Relaxed crystal structures

Ac2Ni2O5 (P4/mmm), relaxed in r2SCAN+U:
{"group": "P4/mmm", "cell": {"a": 4.021, "c": 7.505}, "sites": [["Ac", "1a", 0, 0, 0], ["Ac", "1b", 0, 0, 0.5], ["Ni", "2h", 0.5, 0.5, 0.256], ["O", "1c", 0.5, 0.5, 0], ["O", "4i", 0, 0.5, 0.2788]]}

La3Ni2O7 (I4/mmm), relaxed in r2SCAN+U:
{"group": "I4/mmm", "cell": {"a": 3.853, "c": 20.273}, "sites": [["La", "2b", 0, 0, 0.5], ["La", "4e", 0, 0, 0.3211], ["Ni", "4e", 0, 0, 0.0981], ["O", "2a", 0, 0, 0], ["O", "4e", 0, 0, 0.204], ["O", "8g", 0, 0.5, 0.0974]]}

Zn3NiO4 (Pm-3m), relaxed in r2SCAN+U:
{"group": "Pm-3m", "cell": {"a": 4.251}, "sites": [["Ni", "1a", 0, 0, 0], ["Zn", "3c", 0, 0.5, 0.5], ["O", "1b", 0.5, 0.5, 0.5], ["O", "3d", 0.5, 0, 0]]}
